Relaxed surfaces of Mo2C (P-31m)

Miller indices refer to the conventional cell with roughly a = 5.2 Å, c = 4.8 Å. A slab's termination, or an adsorbate's site, needn't be the most stable one. Unless it was free, the lattice is the bulk crystal's, which may come from another functional.

A (10-11) slab (9 C and 18 Mo atoms), relaxed in RPBE:
27
Lattice="5.2466 0 0 2.6233 6.6051 0 0 0 23.932" pbc="T T F"
Mo 6.911 6.477 7.522
C 2.497 0.731 7.865
Mo 3.502 2.596 8.161
C 5.325 3.508 8.457
Mo 4.469 5.421 8.571
Mo 0.893 1.593 8.912
C 2.617 6.27 9.246
Mo 1.751 4.327 9.447
Mo 3.484 0.592 10.043
Mo 4.364 3.314 10.598
Mo 3.541 6.076 11.125
C 2.599 4.177 11.396
Mo 1.721 2.276 11.604
C 2.623 0.354 11.966
Mo 6.149 5.037 12.328
C 5.271 3.135 12.536
Mo 4.329 1.237 12.807
Mo 3.506 3.999 13.333
Mo 1.762 0.116 13.889
Mo 6.119 2.986 14.485
C 5.253 1.043 14.686
Mo 6.977 5.719 15.02
Mo 3.401 1.891 15.361
C 2.544 3.805 15.475
Mo 4.368 4.717 15.771
C 5.372 6.582 16.067
Mo 0.959 0.835 16.41

A (10-11) slab with CO added as an adsorbate (10 C, 18 Mo and 1 O atoms), relaxed in RPBE with the first 17 atoms held:
29
Lattice="5.2466 0 0 2.6233 6.6051 0 0 0 23.932" pbc="T T F"
Mo 6.911 6.477 6.272
C 2.497 0.731 6.615
Mo 3.502 2.596 6.911
C 5.325 3.508 7.207
Mo 4.469 5.421 7.321
Mo 0.893 1.593 7.662
C 2.617 6.27 7.996
Mo 1.751 4.327 8.197
Mo 3.484 0.592 8.793
Mo 4.364 3.314 9.348
Mo 3.541 6.076 9.875
C 2.599 4.177 10.146
Mo 1.721 2.276 10.354
C 2.623 0.354 10.716
Mo 6.149 5.037 11.078
C 5.271 3.135 11.286
Mo 4.329 1.237 11.557
Mo 3.494 3.998 12.098
Mo 1.747 0.119 12.594
Mo 6.119 2.993 13.241
C 5.247 0.984 13.405
Mo 6.888 5.726 13.72
C 2.566 3.872 14.128
Mo 3.478 1.945 14.199
C 2.644 0.006 14.748
Mo 4.341 4.643 14.732
Mo 0.889 0.915 15.202
C 5.104 2.917 15.551
O 5.745 2.395 16.575

A (10-11) slab with CO added as an adsorbate (10 C, 18 Mo and 1 O atoms), relaxed in RPBE with the first 17 atoms held:
29
Lattice="5.2466 0 0 2.6233 6.6051 0 0 0 23.932" pbc="T T F"
Mo 6.911 6.477 6.272
C 2.497 0.731 6.615
Mo 3.502 2.596 6.911
C 5.325 3.508 7.207
Mo 4.469 5.421 7.321
Mo 0.893 1.593 7.662
C 2.617 6.27 7.996
Mo 1.751 4.327 8.197
Mo 3.484 0.592 8.793
Mo 4.364 3.314 9.348
Mo 3.541 6.076 9.875
C 2.599 4.177 10.146
Mo 1.721 2.276 10.354
C 2.623 0.354 10.716
Mo 6.149 5.037 11.078
C 5.271 3.135 11.286
Mo 4.329 1.237 11.557
Mo 3.496 3.995 12.088
Mo 1.753 0.123 12.637
Mo 6.101 3.01 13.229
C 5.271 1.047 13.466
Mo 6.968 5.724 13.75
Mo 3.438 1.897 14.108
C 2.538 3.792 14.226
Mo 4.363 4.733 14.519
C 5.36 6.6 14.769
Mo 0.957 0.837 15.24
C 2.687 6.422 16.767
O 7.446 5.82 17.64
